Relaxed surfaces of La2PTe (R-3m)

Miller indices refer to the conventional cell with roughly a = 4.4 Å, c = 22.1 Å. A slab's termination, or an adsorbate's site, needn't be the most stable one. Unless it was free, the lattice is the bulk crystal's, which may come from another functional.

A (10-14) slab (10 La, 5 P and 5 Te atoms), relaxed in r2SCAN:
20
Lattice="4.376 0 0 0 9.0024 0 0 0 28.4662" pbc="T T F"
Te 2.188 2.349 7.766
La 0 4.828 8.012
P 2.188 6.817 8.016
La 0 8.891 8.199
La 2.188 6.985 11.009
P 0 0.013 11.09
Te 0 4.5 11.125
La 2.188 2.031 11.197
La 0 0.097 14.071
P 2.188 2.127 14.233
Te 2.188 6.628 14.233
La 0 4.157 14.395
La 2.188 2.223 17.269
Te 0 8.757 17.341
P 0 4.241 17.377
La 2.188 6.271 17.457
La 0 4.365 20.267
P 2.188 6.439 20.45
La 0 8.429 20.454
Te 2.188 1.905 20.7

A (10-17) slab (24 La, 12 P and 12 Te atoms), relaxed in r2SCAN:
48
Lattice="8.752 0 0 -2.188 11.5631 0 0 0 30.2913" pbc="T T F"
Te -0.002 6.889 7.719
La 2.083 4.778 8.763
La 6.671 4.775 8.762
P 4.372 2.818 9.077
P 0.004 2.796 9.198
La 2.206 0.882 9.664
La 6.547 0.898 9.682
Te 2.211 10.081 10.138
Te 6.541 10.092 10.134
La -0.001 7.783 10.933
La 4.377 7.834 11.126
P 2.181 5.796 11.47
P 6.571 5.795 11.468
La 4.375 3.823 11.914
La 0.001 3.807 12.02
Te 2.199 1.448 12.739
Te 6.553 1.452 12.754
La 2.18 10.654 13.497
La 6.572 10.661 13.491
P -0.002 8.673 13.892
P 4.377 8.669 13.917
La 2.175 6.67 14.321
La 6.578 6.666 14.315
Te 4.375 4.327 15.104
Te 0.001 4.337 15.187
La 2.201 1.995 15.971
La 6.55 1.998 15.976
P 2.19 11.555 16.4
P 6.563 11.559 16.374
La 0.008 9.574 16.794
La 4.368 9.567 16.8
Te 6.575 7.213 17.538
Te 2.177 7.217 17.552
La 4.375 4.858 18.272
La 0.001 4.842 18.378
P 2.195 2.869 18.822
P 6.557 2.87 18.824
La -0.001 0.831 19.166
La 4.377 0.882 19.358
Te -0.023 10.147 20.154
Te 4.399 10.136 20.157
La 2.17 7.782 20.627
La 6.581 7.767 20.609
P 4.372 5.869 21.093
P 0.004 5.847 21.214
La 2.293 3.887 21.528
La 6.457 3.89 21.53
Te 4.378 1.776 22.572
